Relaxed structures from a DFT study of the reaction H2O* + O* → 2 OH* on Si-terminated tetragonal MoSi2(112) precovered with 14.5 O per nm²

They can include metastable forms and reference structures, such as a clean host or a free molecule. Learned potentials proposed many of the starting structures, and made any amorphous part.

A slab (Mo24O18Si60), relaxed in rev-vdW-DF2 with the first 48 atoms held:
102
Lattice="12.8556 0 0 -3.222 9.6417 0 0 0 25" pbc="T T F"
Si 3.178 3.18 6
Si 9.606 3.18 6
Si -0.039 6.394 6
Si 6.389 6.394 6
Si 3.172 9.608 6
Si 9.6 9.608 6
Si 5.609 2.397 6.673
Si 12.036 2.397 6.673
Si 2.392 5.611 6.673
Si 8.82 5.611 6.673
Si -0.825 8.825 6.673
Si 5.603 8.825 6.673
Mo 1.581 1.583 7.321
Mo 8.009 1.583 7.321
Mo 4.793 4.797 7.321
Mo 11.22 4.797 7.321
Mo 1.576 8.011 7.321
Mo 8.004 8.011 7.321
Si 3.982 0.769 7.968
Si 10.41 0.769 7.968
Si 0.765 3.983 7.968
Si 7.193 3.983 7.968
Si 3.977 7.197 7.968
Si 10.404 7.197 7.968
Si 3.196 3.199 8.641
Si 9.624 3.199 8.641
Si -0.02 6.413 8.641
Si 6.407 6.413 8.641
Si 3.191 9.627 8.641
Si 9.619 9.627 8.641
Mo 5.597 2.385 9.289
Mo 12.024 2.385 9.289
Mo 2.38 5.599 9.289
Mo 8.808 5.599 9.289
Mo -0.836 8.813 9.289
Mo 5.591 8.813 9.289
Si 1.57 1.571 9.937
Si 7.997 1.571 9.937
Si 4.781 4.785 9.937
Si 11.209 4.785 9.937
Si 1.564 7.999 9.937
Si 7.992 7.999 9.937
Si 4 0.787 10.609
Si 10.428 0.787 10.609
Si 0.784 4.001 10.609
Si 7.212 4.001 10.609
Si 3.995 7.215 10.609
Si 10.423 7.215 10.609
Mo 3.19 3.211 11.169
Mo -0.023 6.425 11.17
Mo 6.385 6.413 11.19
Mo 3.177 9.62 11.246
Mo 9.634 9.619 11.204
Mo 9.623 3.169 11.353
Si -0.818 8.806 11.946
Si -0.784 2.349 11.952
Si 2.403 5.559 11.992
Si 8.732 5.633 11.993
Si 5.634 8.732 12.008
Si 5.542 2.387 12.051
Si 8.135 1.426 12.493
Si 1.667 1.764 12.466
Si -1.553 4.893 12.539
Si 4.839 4.913 12.532
Si 1.651 7.951 12.529
Si 8.099 8.018 12.518
Mo 0.756 4.027 13.11
Mo 10.412 7.192 13.121
Mo 10.616 0.658 13.192
Mo 7.123 4.031 13.205
Mo 3.954 7.223 13.232
Mo 3.961 0.872 13.251
Si 9.563 3.037 13.911
O 8.021 2.168 14.063
O 0.993 8.425 14.056
Si -2.275 9.228 14.298
Si 5.607 8.858 14.546
O 12.562 0.676 14.623
Si 2.189 5.743 14.604
Si -0.264 2.398 14.731
O 8.863 4.308 14.72
O 0.453 5.621 14.702
O 3.79 2.696 14.832
O 10.813 2.381 14.852
O 5.495 7.165 14.888
O 3.963 9.201 14.935
Si 6.454 5.751 15.034
Si 9.327 5.926 15.027
O 2.369 0.208 15.08
Si 5.834 0.596 15.147
Si 2.199 3.325 15.096
Si 5.433 3.341 15.08
Si -1.012 6.454 15.096
Si 0.367 8.798 15.56
O 7.858 6.338 15.727
O 6.105 2.05 15.888
O 0.935 2.562 15.943
O 2.62 4.742 15.879
O 5.549 4.725 16.014
O 10.674 5.679 16.019
O -0.298 7.502 16.221
O 1.643 9.447 16.305
